Relaxed structures from a DFT study of Pd on W's site at the 1/2⟨111⟩ screw dislocation in W (Im-3m)

They can include metastable forms and reference structures, such as a clean host or a free molecule. Learned potentials proposed many of the starting structures, and made any amorphous part.

The defect in the dipole's cell (PdW692), relaxed in PBEsol with the first 510 atoms held:
693
Lattice="27.0911 -24.573 1.3645 27.0911 24.573 -1.3645 0 0 8.1959" pbc="T T T"
W 27.739 21.22 -1.048
W 14.846 12.286 -0.56
W 38.057 12.286 -0.622
W 18.725 10.058 -0.394
W 34.188 10.056 -0.444
W 18.725 14.513 -0.394
W 34.188 14.516 -0.444
W 18.73 5.598 -0.292
W 22.596 7.825 -0.271
W 30.321 7.82 -0.297
W 26.46 10.053 -0.285
W 22.595 12.285 -0.315
W 30.324 12.285 -0.341
W 26.46 14.517 -0.285
W 22.596 16.746 -0.27
W 30.321 16.75 -0.297
W 30.312 3.35 -0.165
W 26.457 5.587 -0.202
W 26.457 18.983 -0.201
W 30.312 21.222 -0.164
W 18.73 1.13 -0.056
W 9.648 3.382 -0.082
W 22.593 3.359 -0.137
W 44.512 5.593 -0.102
W 26.447 1.117 -0.048
W 26.448 23.455 -0.047
W 40.648 3.377 0.072
W 9.663 7.834 0.073
W 18.719 -3.354 0.215
W 34.16 -3.37 0.227
W 14.889 -1.138 0.218
W 38.027 -1.144 0.23
W 40.638 7.83 0.151
W 47.11 -3.366 0.29
W 13.558 5.616 0.33
W 13.552 10.061 0.293
W 4.501 -1.111 0.377
W 43.255 -1.134 0.372
W 50.966 -1.122 0.412
W 36.764 5.599 0.416
W 36.767 10.057 0.356
W 36.767 14.515 0.355
W 14.84 -5.6 0.491
W 8.349 1.134 0.536
W 47.103 1.11 0.531
W 17.436 7.83 0.506
W 32.897 7.823 0.546
W 17.432 12.285 0.46
W 32.9 12.285 0.502
W 32.897 16.749 0.546
W 38.052 -10.062 0.614
W 38.046 -5.617 0.577
W 21.306 10.056 0.584
W 29.036 10.053 0.603
W 25.172 12.285 0.616
W 21.306 14.514 0.584
W 29.035 14.518 0.603
W 13.577 1.143 0.677
W 36.715 1.137 0.689
W 17.444 3.369 0.681
W 32.885 3.353 0.693
W 21.307 5.595 0.679
W 29.031 5.586 0.688
W 25.172 7.822 0.658
W 25.172 16.748 0.659
W 21.307 18.976 0.68
W 29.031 18.985 0.689
W 10.966 -7.831 0.756
W 41.941 -7.835 0.835
W 10.956 -3.378 0.835
W 25.167 3.355 0.781
W 43.236 3.365 0.773
W 25.166 21.217 0.783
W 21.302 1.125 0.865
W 29.02 1.113 0.852
W 8.365 5.604 0.854
W 43.219 7.826 0.924
W 7.092 -5.594 1.009
W 41.956 -3.383 0.989
W 17.446 -1.116 1.026
W 25.157 -1.118 0.955
W 32.874 -1.131 0.963
W 45.821 -5.601 1.074
W 39.346 1.143 1.141
W 12.257 3.415 1.137
W 39.347 5.603 1.138
W 12.257 7.837 1.137
W 39.348 10.059 1.138
W 49.684 -3.36 1.23
W 7.067 -1.116 1.246
W 17.422 -5.593 1.263
W 36.739 -3.383 1.285
W 45.821 -1.131 1.311
W 16.141 10.059 1.327
W 35.477 12.286 1.317
W 16.141 14.512 1.328
W 36.754 -7.834 1.438
W 13.556 -3.378 1.437
W 3.211 1.126 1.408
W 49.675 1.114 1.422
W 16.149 5.603 1.419
W 35.477 7.826 1.351
W 35.476 16.746 1.351
W 13.547 -12.287 1.528
W 13.547 -7.831 1.515
W 35.459 3.365 1.501
W 20.017 7.828 1.501
W 23.884 10.054 1.53
W 31.611 10.053 1.461
W 20.015 12.285 1.454
W 27.748 12.285 1.518
W 23.884 14.516 1.531
W 31.611 14.518 1.461
W 20.017 16.743 1.502
W 10.935 1.141 1.594
W 41.98 1.137 1.584
W 7.069 3.37 1.591
W 45.81 3.354 1.582
W 23.882 5.591 1.617
W 31.605 5.588 1.551
W 27.747 7.82 1.56
W 27.747 16.75 1.561
W 23.882 18.98 1.618
W 31.605 18.983 1.552
W 40.643 -10.062 1.658
W 40.648 -5.617 1.696
W 16.163 1.133 1.737
W 31.592 1.111 1.744
W 20.019 3.365 1.655
W 27.739 3.351 1.683
W 27.739 21.22 1.684
W 9.673 -5.6 1.781
W 23.876 1.121 1.778
W 27.728 -23.452 1.859
W 44.527 -7.831 1.871
W 20.012 -1.111 1.896
W 27.729 -1.121 1.861
W 35.441 -1.134 1.903
W 10.956 5.617 1.943
W 41.931 5.599 1.859
W 41.928 10.058 1.919
W 44.535 -3.37 2.048
W 40.669 -1.142 2.046
W 5.793 -3.355 2.058
W 16.145 -3.365 2.138
W 9.624 -1.138 2.056
W 38.057 7.83 2.124
W 38.057 12.286 2.11
W 35.455 -5.603 2.22
W 1.929 -1.114 2.218
W 48.393 -1.127 2.232
W 38.048 3.378 2.202
W 14.85 7.834 2.201
W 14.846 12.286 2.172
W 16.128 -7.826 2.288
W 5.783 1.13 2.329
W 52.247 1.117 2.321
W 18.725 10.058 2.338
W 34.188 10.056 2.288
W 18.725 14.513 2.338
W 34.188 14.516 2.288
W 44.537 1.116 2.394
W 14.865 3.382 2.354
W 18.73 5.598 2.44
W 34.182 5.592 2.377
W 30.321 7.82 2.435
W 26.46 10.053 2.447
W 22.595 12.285 2.417
W 30.324 12.285 2.391
W 26.46 14.517 2.447
W 30.321 16.75 2.435
W 39.348 -12.287 2.501
W 12.256 -10.059 2.502
W 39.347 -7.838 2.502
W 12.257 -5.603 2.502
W 39.347 -3.416 2.502
W 12.258 -1.144 2.499
W 26.457 5.587 2.53
W 22.596 7.825 2.461
W 22.596 16.746 2.462
W 26.457 18.983 2.531
W 34.158 1.115 2.613
W 9.648 3.382 2.65
W 22.593 3.359 2.595
W 30.312 3.35 2.567
W 44.512 5.593 2.63
W 30.312 21.222 2.568
W 18.73 1.13 2.676
W 26.447 1.117 2.684
W 26.448 23.455 2.685
W 43.239 -5.604 2.786
W 22.584 -1.114 2.787
W 30.302 -1.126 2.774
W 40.648 3.377 2.804
W 9.663 7.834 2.805
W 8.368 -3.366 2.867
W 18.719 -3.354 2.947
W 40.638 7.83 2.883
W 34.16 -3.37 2.959
W 47.11 -3.366 3.022
W 14.889 -1.138 2.95
W 38.027 -1.144 2.962
W 13.552 10.061 3.025
W 4.501 -1.111 3.109
W 43.255 -1.134 3.104
W 50.966 -1.122 3.144
W 13.558 5.616 3.062
W 36.764 5.599 3.148
W 36.767 10.057 3.088
W 36.767 14.515 3.087
W 14.84 -5.6 3.223
W 17.436 7.83 3.238
W 17.432 12.285 3.192
W 32.9 12.285 3.234
W 38.052 -14.512 3.345
W 14.837 -10.058 3.283
W 38.052 -10.062 3.346
W 38.046 -5.617 3.309
W 8.349 1.134 3.268
W 47.103 1.11 3.263
W 32.897 7.823 3.278
W 21.306 10.056 3.316
W 29.036 10.053 3.335
W 25.172 12.285 3.348
W 21.306 14.514 3.316
W 29.035 14.518 3.335
W 32.897 16.749 3.278
W 13.577 1.143 3.409
W 36.715 1.138 3.421
W 17.444 3.369 3.413
W 32.885 3.353 3.425
W 21.307 5.595 3.411
W 29.031 5.586 3.42
W 25.172 7.822 3.39
W 25.172 16.748 3.391
W 21.307 18.976 3.412
W 29.031 18.985 3.421
W 10.966 -7.831 3.488
W 25.167 3.355 3.513
W 43.236 3.365 3.505
W 25.166 21.217 3.515
W 41.941 -7.835 3.567
W 10.956 -3.378 3.567
W 21.302 1.125 3.597
W 29.02 1.113 3.584
W 8.365 5.604 3.586
W 7.092 -5.594 3.741
W 41.956 -3.383 3.721
W 25.157 -1.118 3.687
W 32.874 -1.131 3.695
W 43.219 7.826 3.656
W 45.821 -5.601 3.806
W 17.446 -1.116 3.758
W 39.346 1.143 3.873
W 12.257 3.415 3.869
W 39.347 5.603 3.87
W 12.257 7.837 3.869
W 39.348 10.059 3.87
W 17.422 -5.593 3.995
W 36.739 -3.383 4.017
W 49.684 -3.36 3.962
W 7.067 -1.116 3.978
W 45.821 -1.131 4.042
W 35.477 12.286 4.049
W 3.211 1.126 4.14
W 35.477 7.826 4.083
W 16.141 10.059 4.059
W 16.141 14.512 4.06
W 35.476 16.746 4.083
W 13.547 -7.831 4.247
W 36.754 -7.834 4.17
W 13.556 -3.378 4.169
W 49.675 1.114 4.154
W 35.459 3.365 4.233
W 16.149 5.603 4.151
W 20.017 7.828 4.233
W 31.611 10.053 4.193
W 20.015 12.285 4.186
W 31.611 14.518 4.193
W 20.017 16.743 4.234
W 13.547 -12.287 4.26
W 10.935 1.141 4.326
W 41.98 1.137 4.316
W 7.069 3.37 4.323
W 45.811 3.354 4.314
W 23.882 5.591 4.349
W 31.605 5.588 4.283
W 27.747 7.82 4.292
W 23.884 10.054 4.262
W 27.748 12.285 4.25
W 23.884 14.516 4.263
W 27.747 16.75 4.293
W 31.605 18.983 4.283
W 40.643 -10.062 4.39
W 40.648 -5.617 4.428
W 20.019 3.365 4.387
W 27.739 3.351 4.415
W 23.882 18.98 4.35
W 27.739 21.22 4.416
W 9.673 -5.6 4.513
W 16.163 1.133 4.469
W 23.876 1.121 4.51
W 31.592 1.111 4.475
W 27.728 -23.452 4.591
W 44.527 -7.831 4.603
W 20.012 -1.111 4.628
W 27.729 -1.121 4.593
W 35.441 -1.134 4.635
W 41.931 5.599 4.591
W 10.956 5.617 4.675
W 41.928 10.058 4.651
W 5.793 -3.355 4.79
W 44.535 -3.37 4.78
W 9.624 -1.138 4.788
W 40.669 -1.142 4.778
W 38.057 12.286 4.842
W 16.145 -3.365 4.87
W 38.048 3.378 4.934
W 14.85 7.834 4.933
W 38.057 7.83 4.856
W 14.846 12.286 4.904
W 16.128 -7.827 5.02
W 35.455 -5.603 4.952
W 1.929 -1.114 4.95
W 48.393 -1.127 4.964
W 34.188 10.056 5.02
W 34.188 14.516 5.02
W 5.783 1.13 5.061
W 44.537 1.116 5.126
W 52.247 1.117 5.053
W 14.865 3.382 5.086
W 34.182 5.592 5.109
W 18.725 10.058 5.07
W 22.595 12.285 5.149
W 30.324 12.285 5.123
W 18.725 14.513 5.07
W 39.348 -12.287 5.233
W 12.256 -10.059 5.234
W 39.347 -7.838 5.234
W 12.257 -5.603 5.234
W 39.347 -3.416 5.234
W 12.258 -1.144 5.231
W 18.73 5.598 5.172
W 22.596 7.825 5.193
W 30.321 7.82 5.167
W 26.46 10.053 5.179
W 26.46 14.517 5.179
W 22.596 16.746 5.194
W 30.321 16.75 5.167
W 34.158 1.115 5.345
W 22.593 3.359 5.327
W 30.312 3.35 5.299
W 26.457 5.587 5.262
W 26.457 18.983 5.263
W 30.312 21.222 5.3
W 18.73 1.13 5.408
W 26.447 1.117 5.416
W 9.648 3.382 5.382
W 44.512 5.593 5.362
W 26.448 23.455 5.417
W 43.239 -5.604 5.518
W 22.584 -1.114 5.519
W 30.302 -1.126 5.506
W 40.648 3.377 5.536
W 9.663 7.834 5.537
W 8.368 -3.366 5.599
W 40.638 7.83 5.615
W 18.719 -3.354 5.679
W 34.16 -3.37 5.691
W 14.889 -1.138 5.682
W 38.027 -1.144 5.694
W 47.11 -3.366 5.754
W 4.501 -1.111 5.841
W 43.255 -1.134 5.836
W 13.558 5.616 5.794
W 13.552 10.061 5.757
W 36.767 10.057 5.819
W 36.767 14.515 5.819
W 50.966 -1.122 5.876
W 36.764 5.599 5.88
W 17.432 12.285 5.924
W 14.837 -10.058 6.015
W 14.84 -5.6 5.955
W 38.046 -5.617 6.041
W 8.349 1.134 6
W 47.103 1.11 5.995
W 17.436 7.83 5.97
W 32.897 7.823 6.01
W 21.306 10.056 6.048
W 32.9 12.285 5.966
W 21.306 14.514 6.048
W 32.897 16.749 6.01
W 38.052 -14.512 6.077
W 38.052 -10.062 6.078
W 13.577 1.143 6.141
W 17.444 3.369 6.145
W 21.307 5.595 6.143
W 25.172 7.822 6.122
W 29.036 10.053 6.067
W 25.172 12.285 6.08
W 29.035 14.518 6.067
W 25.172 16.748 6.123
W 21.307 18.976 6.144
W 10.966 -7.831 6.22
W 36.715 1.138 6.153
W 25.167 3.355 6.245
W 32.885 3.353 6.157
W 43.236 3.365 6.237
W 29.031 5.586 6.152
W 29.031 18.985 6.153
W 25.166 21.217 6.247
W 41.941 -7.835 6.299
W 10.956 -3.378 6.299
W 21.302 1.125 6.329
W 29.02 1.113 6.316
W 8.365 5.604 6.318
W 25.157 -1.118 6.419
W 32.874 -1.131 6.427
W 43.219 7.826 6.388
W 7.092 -5.594 6.473
W 45.821 -5.601 6.538
W 41.956 -3.383 6.453
W 17.446 -1.116 6.49
W 39.346 1.143 6.604
W 12.257 3.415 6.601
W 39.347 5.603 6.602
W 12.257 7.837 6.601
W 39.348 10.059 6.602
W 17.422 -5.593 6.727
W 36.739 -3.383 6.749
W 49.684 -3.36 6.693
W 7.067 -1.116 6.71
W 45.821 -1.131 6.774
W 35.477 7.826 6.815
W 16.141 10.059 6.791
W 35.477 12.286 6.781
W 16.141 14.512 6.792
W 35.476 16.746 6.815
W 36.754 -7.834 6.902
W 13.556 -3.378 6.901
W 3.211 1.126 6.872
W 49.675 1.114 6.886
W 16.149 5.603 6.883
W 31.611 10.053 6.925
W 20.015 12.285 6.918
W 31.611 14.518 6.926
W 13.547 -12.287 6.992
W 13.547 -7.831 6.979
W 41.98 1.137 7.048
W 35.459 3.365 6.965
W 45.81 3.354 7.046
W 31.605 5.588 7.015
W 20.017 7.828 6.965
W 27.747 7.82 7.024
W 23.884 10.054 6.994
W 27.748 12.285 6.982
W 23.884 14.516 6.995
W 20.017 16.743 6.966
W 27.747 16.75 7.025
W 31.605 18.983 7.016
W 40.643 -10.062 7.122
W 10.935 1.141 7.058
W 7.069 3.37 7.055
W 20.019 3.365 7.119
W 27.739 3.351 7.147
W 23.882 5.591 7.081
W 23.882 18.98 7.082
W 9.673 -5.6 7.245
W 40.648 -5.617 7.16
W 16.163 1.133 7.201
W 23.876 1.121 7.242
W 31.592 1.111 7.208
W 27.728 -23.452 7.323
W 44.527 -7.831 7.335
W 27.729 -1.121 7.325
W 41.931 5.599 7.323
W 20.012 -1.111 7.36
W 35.441 -1.134 7.367
W 10.956 5.617 7.407
W 41.928 10.058 7.383
W 5.793 -3.355 7.522
W 44.535 -3.37 7.512
W 9.624 -1.138 7.52
W 40.669 -1.142 7.51
W 16.145 -3.365 7.602
W 38.057 7.83 7.588
W 35.455 -5.603 7.684
W 1.929 -1.114 7.682
W 48.393 -1.127 7.696
W 38.048 3.378 7.666
W 14.85 7.834 7.665
W 16.128 -7.827 7.752
W 5.783 1.13 7.793
W 52.247 1.117 7.785
W 14.865 3.382 7.819
W 34.182 5.592 7.841
W 44.537 1.116 7.858
W 39.348 -12.287 7.966
W 12.256 -10.059 7.966
W 39.347 -7.838 7.966
W 12.257 -5.603 7.966
W 39.347 -3.416 7.966
W 12.258 -1.144 7.963
W 34.158 1.115 8.077
W 43.239 -5.604 8.25
W 30.302 -1.126 8.238
W 8.368 -3.366 8.331
W 22.584 -1.114 8.251
W 14.837 -10.058 8.748
W 38.052 -14.512 8.809
W 4.494 3.366 0.618
W 47.091 5.59 0.723
W 29.012 -3.359 1.044
W 25.147 -18.983 1.107
W 25.147 -5.589 1.108
W 21.293 -3.352 1.072
W 32.875 -18.974 1.198
W 21.285 -16.75 1.203
W 29.013 -16.755 1.173
W 25.157 -14.494 1.208
W 21.274 -12.286 1.246
W 28.977 -12.286 1.244
W 25.157 -10.078 1.208
W 21.285 -7.822 1.204
W 29.013 -7.817 1.174
W 32.874 -5.598 1.199
W 32.877 -14.513 1.301
W 32.878 -10.06 1.302
W 17.415 -14.517 1.35
W 17.416 -10.056 1.35
W 36.758 -12.287 1.467
W 23.866 -21.22 1.955
W 27.721 -18.979 2.021
W 27.721 -5.593 2.022
W 23.866 -3.353 1.956
W 31.585 -3.366 1.985
W 23.857 -16.752 2.075
W 31.586 -16.742 2.138
W 27.733 -14.547 2.098
W 23.831 -12.286 2.115
W 27.733 -10.024 2.099
W 23.857 -7.82 2.076
W 31.586 -7.83 2.139
W 19.999 -5.589 2.088
W 19.995 -14.518 2.178
W 31.591 -12.286 2.184
W 19.996 -10.054 2.178
W 35.463 -14.513 2.311
W 16.128 -12.286 2.322
W 35.463 -10.06 2.312
W 48.384 3.352 2.438
W 26.438 -21.217 2.856
W 26.438 -3.355 2.858
W 22.573 -18.986 2.951
W 30.297 -18.977 2.959
W 26.432 -16.748 2.978
W 22.57 -14.518 3.036
Pd 26.458 -12.286 3.025
W 22.57 -10.054 3.036
W 26.432 -7.823 2.979
W 22.573 -5.586 2.952
W 30.298 -5.595 2.959
W 18.707 -16.75 3.093
W 34.168 -16.742 3.133
W 30.297 -14.514 3.056
W 18.704 -12.286 3.136
W 30.297 -10.058 3.056
W 18.707 -7.824 3.093
W 34.168 -7.831 3.134
W 34.174 -12.286 3.18
W 4.494 3.366 3.35
W 47.09 5.588 3.455
W 29.011 -21.213 3.774
W 25.148 -18.982 3.839
W 25.148 -5.59 3.84
W 21.293 -3.352 3.804
W 29.011 -3.36 3.776
W 32.874 -18.972 3.93
W 21.284 -16.75 3.935
W 29.009 -16.747 3.911
W 25.128 -14.542 3.929
W 25.128 -10.03 3.93
W 21.284 -7.822 3.936
W 29.009 -7.825 3.912
W 32.874 -5.6 3.931
W 32.878 -14.514 4.033
W 21.28 -12.286 3.982
W 29.045 -12.286 3.967
W 32.878 -10.059 4.033
W 17.417 -14.517 4.082
W 17.417 -10.056 4.082
W 36.758 -12.287 4.199
W 23.865 -21.221 4.687
W 23.865 -3.351 4.688
W 31.585 -3.366 4.716
W 27.722 -18.979 4.753
W 23.854 -16.757 4.812
W 27.705 -14.491 4.821
W 23.884 -12.286 4.835
W 27.705 -10.081 4.821
W 23.854 -7.815 4.813
W 19.998 -5.588 4.82
W 27.722 -5.593 4.754
W 31.585 -16.743 4.869
W 19.995 -14.517 4.91
W 31.599 -12.286 4.922
W 19.995 -10.055 4.91
W 31.586 -7.829 4.87
W 35.465 -14.513 5.044
W 35.465 -10.06 5.044
W 16.128 -12.286 5.054
W 48.384 3.351 5.17
W 26.438 -21.216 5.588
W 26.438 -3.356 5.589
W 22.574 -18.985 5.683
W 30.297 -18.977 5.691
W 26.434 -16.748 5.712
W 26.434 -7.823 5.713
W 22.574 -5.588 5.684
W 30.297 -5.596 5.692
W 18.708 -16.749 5.825
W 22.568 -14.517 5.769
W 30.298 -14.516 5.789
W 26.432 -12.286 5.78
W 22.568 -10.055 5.77
W 30.298 -10.056 5.79
W 18.708 -7.824 5.825
W 34.168 -16.742 5.865
W 18.705 -12.286 5.869
W 34.171 -12.286 5.913
W 34.168 -7.831 5.865
W 4.494 3.366 6.082
W 47.091 5.59 6.187
W 29.01 -21.213 6.507
W 21.292 -3.352 6.535
W 29.01 -3.36 6.508
W 25.147 -18.984 6.571
W 29.003 -16.738 6.636
W 29.003 -7.835 6.637
W 25.147 -5.588 6.572
W 32.874 -18.972 6.662
W 21.284 -16.752 6.668
W 25.144 -14.517 6.652
W 21.29 -12.286 6.708
W 29.01 -12.286 6.687
W 25.144 -10.055 6.653
W 21.283 -7.82 6.668
W 32.874 -5.6 6.664
W 17.417 -14.517 6.815
W 32.88 -14.514 6.766
W 17.418 -10.056 6.814
W 32.88 -10.059 6.766
W 36.758 -12.287 6.931
W 23.866 -21.22 7.419
W 23.866 -3.353 7.42
W 31.585 -3.366 7.448
W 27.723 -18.981 7.484
W 23.862 -16.742 7.546
W 23.863 -7.83 7.547
W 27.723 -5.591 7.485
W 31.587 -16.745 7.601
W 19.993 -14.518 7.642
W 27.719 -14.517 7.573
W 23.856 -12.286 7.587
W 19.993 -10.054 7.642
W 27.719 -10.054 7.574
W 31.587 -7.828 7.602
W 19.999 -5.59 7.552
W 31.579 -12.286 7.656
W 35.462 -14.513 7.775
W 16.128 -12.286 7.786
W 35.463 -10.06 7.776
W 48.383 3.351 7.902
W 26.438 -21.216 8.321
W 26.438 -3.356 8.322
W 22.573 -18.986 8.414
W 30.296 -18.975 8.422
W 26.431 -16.75 8.441
W 26.431 -7.822 8.441
W 22.573 -5.587 8.415
W 30.296 -5.597 8.423
W 22.57 -14.52 8.498
W 30.298 -14.514 8.518
W 26.431 -12.286 8.463
W 22.57 -10.052 8.498
W 30.298 -10.058 8.519
W 18.708 -16.749 8.557
W 34.167 -16.742 8.597
W 18.706 -12.286 8.6
W 34.173 -12.286 8.643
W 18.708 -7.824 8.558
W 34.167 -7.831 8.598
W 29.012 -21.214 9.238
